Relaxed structures: amorphous SiO2/HfO2 with an oxide layer of 75% Zr and 25% Li

Each slab has the added oxide between SiO2 below and HfO2 above. Learned potentials melted, quenched and relaxed it. DFT then relaxed only its middle, for up to 12 steps.

A slab (Hf24Li2O109Si24Zr6), relaxed in r2SCAN:
165
Lattice="10.5 0 0 0 10.5 0 0 0 29" pbc="T T F"
O 8.124 0.929 5.384
O 7.974 6.078 5.528
O 9.106 3.44 5.585
O 7.489 8.835 5.601
O 5.513 0.102 5.697
O 0.269 1.223 5.656
Si 9.298 1.867 6.022
Si 7.098 10.354 6.046
O 2.879 0.58 6.196
O 4.642 2.486 6.289
Si 8.251 4.642 6.307
O 5.643 7.14 6.321
Si 7.268 7.373 6.282
O 6.774 4.021 6.506
O 4.247 4.987 6.543
O 1.047 9.253 6.461
Si 1.318 0.357 6.577
Si 4.408 0.924 6.581
O 2.831 7.26 6.64
Si 5.257 3.793 6.975
Si 4.265 6.544 6.964
Si 1.547 7.996 7.367
O 9.171 1.807 7.642
O 0.276 7.023 7.65
O 7.22 0.104 7.658
O 9.016 5.047 7.696
O 8.074 7.434 7.715
O 1.049 0.831 8.114
O 4.71 0.629 8.171
Si 9.333 6.546 8.27
O 5.75 8.758 8.474
O 5.366 3.629 8.588
O 4.401 6.579 8.586
Si 6.03 10.327 8.711
Si 10.263 1.562 8.795
O 2.059 8.61 8.775
O 2.837 3.448 9.148
O 0.197 3.033 9.414
Si 5.254 7.587 9.496
Si 4.305 3.669 9.781
O 9.475 6.397 9.899
O 9.562 0.778 9.981
Si 1.634 3.101 10.199
O 6.365 6.713 10.235
O 6.27 0.123 10.279
Li 8.994 4.368 10.339
Si 2.58 8.276 10.274
O 2.057 6.76 10.533
O 4.195 8.281 10.489
O 4.113 5.026 10.655
O 9.813 8.848 10.658
O 4.639 2.516 10.84
O 1.885 1.725 10.941
O 1.591 4.334 11.268
Si 2.695 5.524 11.316
Si 9.533 7.384 11.268
Si 9.599 10.331 11.288
O 2.056 9.297 11.354
O 7.617 4.667 11.577
Si 6.996 6.131 11.634
Si 6.643 0.157 11.873
O 8.073 7.309 11.949
O 8.188 10.408 12.017
O 0.072 0.307 12.446
Zr 2.053 0.424 12.433
Si 4.857 2.348 12.431
O 6.329 1.642 12.505
O 0.036 7.04 12.469
O 3.194 5.864 12.818
O 5.955 9.498 12.762
O 5.906 6.205 12.859
O 3.75 1.427 13.099
O 4.95 3.803 13.137
Li 7.143 3.673 13.375
Si 4.629 5.368 13.428
O 3.684 9.018 13.895
Si 5.259 9.394 14.228
O 1.664 0.826 14.427
Hf 10.223 7.301 14.442
O 8.61 6.299 14.791
O 4.536 5.884 14.938
O 5.288 0.292 15.007
O 1.503 6.683 15.02
O 9.815 9.13 15.038
Hf 3.218 7.539 15.236
O 6.513 4.068 15.387
O 5.654 8.252 15.363
Zr 3.408 0.795 15.572
Hf 0.195 0.324 15.701
Zr 6.829 6.046 15.686
O 2.073 9.197 15.949
O 9.508 1.88 16.021
O 3.827 2.645 15.964
O 1.63 1.294 17.088
Hf 5.295 3.625 17.055
O 8.108 5.109 17.212
O 7.303 7.506 17.279
O 3.662 7.583 17.262
O 4.069 10.229 17.332
Zr 8.905 3.277 17.383
O 3.456 4.733 17.448
O 5.69 5.631 17.362
O 0.088 7.297 17.463
O 0.317 4.172 17.55
O 0.028 9.862 17.558
O 7.333 9.973 17.555
Hf 5.591 8.784 17.653
Hf 1.749 8.466 17.814
O 6.911 2.471 17.868
Zr 2.173 3.264 17.896
Hf 8.932 8.512 17.95
O 4.215 2.438 18.467
O 9.213 1.86 18.867
Hf 7.202 5.905 18.937
Hf 3.929 6.041 18.923
Hf 7.375 0.811 19.011
Hf 0.181 5.748 18.982
Hf 0.344 0.734 19.085
Zr 3.642 0.719 19.071
O 2.016 6.962 19.12
O 5.501 7.443 19.165
O 8.911 7.12 19.339
O 1.969 9.785 19.385
O 5.537 10.196 19.407
O 1.89 1.916 19.493
O 1.916 4.539 19.52
O 8.953 4.558 19.477
O 5.514 4.691 19.531
O 8.973 9.899 19.523
O 0.235 0.514 21.139
O 3.734 0.521 21.135
O 7.235 0.521 21.137
O 0.238 5.764 21.142
O 3.735 5.772 21.14
O 7.234 5.773 21.142
O 0.237 3.238 21.333
O 3.736 3.246 21.336
O 7.239 3.247 21.33
O 0.235 8.488 21.323
O 3.736 8.494 21.337
O 7.234 8.495 21.336
Hf 1.985 4.359 21.625
Hf 5.487 4.363 21.621
Hf 8.989 4.361 21.624
Hf 1.984 9.608 21.617
Hf 5.485 9.611 21.622
Hf 8.986 9.61 21.618
Hf 0.235 1.77 22.724
Hf 3.734 1.773 22.721
Hf 7.236 1.777 22.72
Hf 0.235 7.025 22.722
Hf 3.735 7.023 22.726
Hf 7.235 7.026 22.727
O 1.984 0.478 23.089
O 5.482 0.483 23.092
O 8.984 0.48 23.09
O 5.488 2.923 23.145
O 1.988 5.731 23.096
O 5.483 5.732 23.095
O 8.986 5.732 23.095
O 1.98 8.173 23.148
O 8.989 8.175 23.146
O 1.983 2.92 23.153
O 8.986 2.922 23.15
O 5.486 8.174 23.154

A slab (Hf24Li2O109Si24Zr6), relaxed in r2SCAN:
165
Lattice="10.5 0 0 0 10.5 0 0 0 29" pbc="T T F"
O 7.371 4.934 5.388
O 4.651 5.591 5.36
O 1.428 1.684 5.635
O 9.384 2.866 5.63
O 2.756 3.813 5.596
O 6.246 7.569 5.574
O 9.777 0.232 5.899
Si 6.162 5.963 5.877
O 4.251 1.66 6.062
Si 10.389 1.69 6.203
O 6.855 2.518 6.239
Si 8.045 3.649 6.216
Si 3.29 5.213 6.178
O 2.093 6.323 6.191
O 6.211 10.37 6.2
Si 2.782 2.344 6.284
O 8.3 8.687 6.348
O 0.492 8.458 6.538
Si 6.706 8.83 6.52
Si 5.757 1.38 6.675
Si 9.676 9.382 6.783
Si 1.117 7.121 7.229
O 6.214 5.723 7.482
O 8.59 4.231 7.656
O 3.717 4.89 7.709
O 10.267 6.33 7.715
O 10.495 1.789 7.835
O 2.528 2.356 7.902
O 6.161 8.542 8.017
O 5.701 1.542 8.288
O 9.468 9.701 8.354
O 0.676 4.146 8.52
Si 9.78 4.975 8.481
Si 5.046 5.304 8.514
O 2.06 7.514 8.501
Si 1.121 2.605 8.677
O 5.656 4.058 9.329
O 4.515 6.535 9.364
Si 6 2.487 9.597
Si 3.264 7.574 9.588
Si 5.799 8.841 9.584
O 4.139 8.983 9.592
Si 8.628 9.598 9.739
O 7.017 9.95 9.776
O 7.581 2.397 10.04
O 9.294 5.416 9.969
O 1.324 2.196 10.188
O 8.851 8.082 10.274
O 9.215 0.256 10.704
O 5.111 2.126 10.895
O 2.541 7.039 10.923
O 6.067 7.942 10.905
Si 9.009 6.662 11.006
Si 8.435 1.591 11.204
Li 8.18 4.188 11.745
O 7.603 6.1 11.665
O 9.573 2.599 11.752
Zr 1.147 2.454 12.12
O 3.224 3.486 12.108
O 4.842 5.853 12.086
O 10.199 6.735 12.079
Si 6.146 6.818 12.076
Zr 2.862 5.606 12.233
O 7.315 1.303 12.329
Si 4.611 2.631 12.36
O 1.731 0.501 12.629
O 0.936 4.362 12.789
O 4.146 1.362 13.203
O 5.682 3.463 13.28
Si 3.075 0.219 13.592
Si 0.411 7.024 13.553
O 6.272 7.375 13.566
O 3.724 9.273 13.553
O 8.199 4.122 13.698
O 1.981 6.574 13.653
O 0.376 8.581 13.815
O 8.792 0.011 13.936
Si 7.376 0.738 13.864
O 0.414 2.192 14.229
O 6.137 10.329 14.202
Hf 10.096 4.194 14.332
Zr 0.21 10.446 14.259
Si 6.867 3.518 14.429
O 10.028 6.193 14.627
Zr 5.296 8.666 14.765
O 7.281 2.014 14.874
O 2.381 0.551 15.034
O 6.592 4.353 15.778
Li 8.46 7.362 16.041
Hf 1.371 1.979 16.216
O 0.097 3.863 16.187
O 6.821 8.591 16.204
O 0.103 10.467 16.194
O 4.054 8.588 16.346
O 2.86 3.183 16.638
O 8.667 5.679 17.749
O 8.896 8.308 17.727
O 2.052 0.574 17.77
Zr 6.848 4.54 17.771
O 5.062 5.703 17.809
O 1.561 8.356 17.83
O 0.258 2.168 17.908
Hf 3.33 9.478 17.878
Hf 7.06 9.557 17.851
O 5.205 0.033 17.983
O 8.631 0.308 17.962
Hf 3.527 4.296 18.132
O 1.662 5.295 18.124
Hf 10.421 9.582 18.058
Zr 10.233 4.226 18.254
O 5.459 3.143 18.362
O 8.282 3.233 18.42
O 3.573 8.06 19.321
O 6.781 8.137 19.265
Hf 5.024 1.473 19.419
Hf 8.862 1.647 19.446
Hf 1.639 6.936 19.364
Hf 8.716 6.992 19.359
Hf 1.586 1.679 19.494
O 3.221 2.842 19.463
Hf 5.168 6.833 19.489
O 10.422 8.097 19.681
O 10.489 0.265 19.833
O 6.908 5.578 19.811
O 10.31 5.636 19.845
O 3.373 0.303 19.919
O 6.926 0.742 19.875
O 3.479 5.578 19.919
O 10.47 2.994 20.01
O 5.156 1.492 21.545
O 8.665 1.495 21.544
O 1.662 6.742 21.548
O 5.159 6.743 21.548
O 8.663 6.746 21.545
O 1.662 1.494 21.551
O 1.66 4.22 21.741
O 5.157 4.222 21.737
O 8.659 4.223 21.738
O 1.662 9.469 21.739
O 5.158 9.471 21.744
O 8.662 9.475 21.739
Hf 3.41 0.09 22.037
Hf 6.91 0.089 22.03
Hf 10.413 0.091 22.032
Hf 3.408 5.341 22.033
Hf 6.909 5.34 22.031
Hf 10.409 5.34 22.031
Hf 1.659 2.756 23.133
Hf 5.158 2.755 23.127
Hf 8.659 2.754 23.126
Hf 1.66 8.005 23.131
Hf 5.16 8.004 23.132
Hf 8.661 8.007 23.128
O 3.411 1.467 23.506
O 6.911 1.465 23.496
O 10.41 1.466 23.503
O 3.409 6.715 23.503
O 6.911 6.716 23.5
O 10.41 6.717 23.499
O 3.41 3.908 23.559
O 6.907 3.905 23.552
O 10.407 3.907 23.557
O 3.408 9.157 23.563
O 6.91 9.156 23.556
O 10.41 9.158 23.557

A slab (Hf24Li2O109Si24Zr6), relaxed in r2SCAN:
165
Lattice="10.5 0 0 0 10.5 0 0 0 29" pbc="T T F"
O 0.847 8.879 5.222
O 0.932 1.259 5.437
O 0.265 6.257 5.548
O 2.784 7.264 5.564
Si 1.23 7.497 5.992
O 1.045 3.868 6.142
Si 0.783 10.255 6.073
O 8.918 4.305 6.211
O 5.348 8.243 6.174
O 4.71 5.647 6.302
Si 4.135 7.156 6.421
Si 10.377 4.962 6.455
Si 1.398 2.364 6.566
O 9.794 10.191 6.669
O 8.168 1.87 6.792
O 2.973 2.084 6.868
O 4.761 0.127 6.958
O 6.418 3.913 6.989
O 2.071 10.156 7.091
Si 7.937 3.423 7.166
Si 5.804 9.42 7.242
O 7.31 9.97 7.174
Si 8.584 0.428 7.416
Si 3.33 0.616 7.497
Si 5.347 4.935 7.617
O 1.03 7.616 7.621
O 0.608 2.029 7.947
O 10.328 5.417 8.018
O 3.703 7.353 7.98
O 4.253 4.157 8.527
O 5.888 6.121 8.639
O 8.192 3.64 8.739
O 5.713 8.797 8.746
Si 0.256 6.779 8.786
O 9.165 0.664 8.938
Si 4.938 7.411 9.036
O 3.46 0.611 9.105
Si 10.498 1.487 9.335
O 9.537 7.589 9.519
O 1.374 6.43 9.914
Si 3.931 3.714 10.052
O 1.079 0.649 10.175
O 2.573 2.801 10.242
O 10.093 2.738 10.299
Si 8.583 3.353 10.27
Si 2.627 1.142 10.361
O 5.132 2.791 10.584
O 4.591 7.376 10.598
O 7.587 2.314 11.025
O 3.708 4.956 11.026
O 8.594 4.707 11.094
Si 9.372 8.15 11.079
O 8.568 9.505 11.301
Si 1.249 6.779 11.5
O 0.418 8.159 11.623
O 3.264 0.647 11.711
Si 6.132 2.512 11.819
Si 4.093 6.358 11.763
Li 1.077 3.431 11.925
O 8.653 7.036 12.027
O 0.379 5.519 12.115
Si 9.225 5.552 12.311
O 2.643 6.916 12.261
O 6.035 1.035 12.472
Zr 7.88 0.314 12.657
O 9.354 1.576 12.917
O 6.135 3.647 12.933
O 5.076 6.142 12.976
O 1.357 2.279 13.524
O 0.769 10.276 13.533
Zr 2.703 0.176 13.573
O 8.953 4.988 13.758
Si 0.106 1.227 13.858
O 3.455 9.137 14.432
Zr 5.621 4.873 14.482
O 7.856 10.419 14.568
O 2.654 4.363 15.239
O 10.444 1.427 15.445
O 2.818 0.962 15.484
O 7.067 5.652 15.616
O 4.592 6.407 15.638
Hf 1.599 2.695 15.708
O 5.364 3.203 15.662
Zr 9.132 5.433 15.724
O 6.851 8.496 15.893
O 9.978 7.119 16.029
Si 7.252 10.051 16.028
O 5.879 0.521 16.247
O 0.007 4.027 16.176
Hf 2.785 5.955 16.354
Zr 3.148 9.486 16.413
O 1.979 7.836 16.654
Si 5.525 2.025 16.766
Zr 5.966 7.17 16.986
Li 9.799 0.829 17.125
O 8.26 10.182 17.283
O 4.667 8.742 17.515
O 1.587 2.499 17.699
O 4.286 2.296 17.841
O 6.699 2.574 17.772
O 1.397 5.577 17.853
O 3.951 5.565 17.987
O 9.298 5.583 17.96
Hf 0.164 7.29 17.952
O 2.509 10.246 18.133
O 9.294 2.326 18.185
O 6.585 5.647 18.198
Hf 0.072 3.816 18.35
O 10.441 9.232 18.543
Hf 5.391 4.05 18.586
O 6.793 8.145 18.853
Hf 8.416 9.405 19.27
Hf 5.178 9.305 19.438
O 6.73 0.229 19.48
Hf 2.694 2.071 19.453
Hf 7.862 2.056 19.523
Hf 8.045 5.639 19.604
Hf 2.632 5.699 19.605
O 1.505 7.406 19.594
O 1.567 3.944 19.777
Hf 1.653 9.549 19.755
O 9.159 7.424 19.869
O 6.798 3.888 19.957
O 4.036 3.97 20.038
O 9.327 4.12 20.044
O 4.034 0.436 20.061
O 9.161 0.553 20.113
O 1.287 0.893 20.132
O 4.191 7.631 20.072
O 2.817 2.288 21.676
O 8.064 2.286 21.672
O 2.812 5.78 21.678
O 8.061 5.78 21.68
O 2.815 9.279 21.679
O 8.063 9.277 21.678
O 0.089 2.282 21.872
O 5.34 2.281 21.868
O 0.087 5.781 21.881
O 5.338 5.78 21.875
O 0.089 9.279 21.875
O 5.339 9.28 21.872
Hf 4.227 0.531 22.162
Hf 9.477 0.531 22.159
Hf 4.223 4.03 22.16
Hf 9.474 4.031 22.165
Hf 4.224 7.528 22.162
Hf 9.474 7.53 22.168
Hf 1.561 2.281 23.26
Hf 6.811 2.281 23.256
Hf 1.56 5.779 23.265
Hf 6.809 5.779 23.263
Hf 1.56 9.279 23.263
Hf 6.809 9.279 23.261
O 2.854 0.533 23.631
O 8.103 0.533 23.626
O 2.852 4.03 23.634
O 8.103 4.029 23.636
O 2.852 7.53 23.633
O 8.101 7.53 23.638
O 0.414 0.532 23.686
O 5.664 0.532 23.686
O 0.412 4.029 23.692
O 5.662 4.029 23.686
O 0.411 7.533 23.695
O 5.661 7.531 23.688
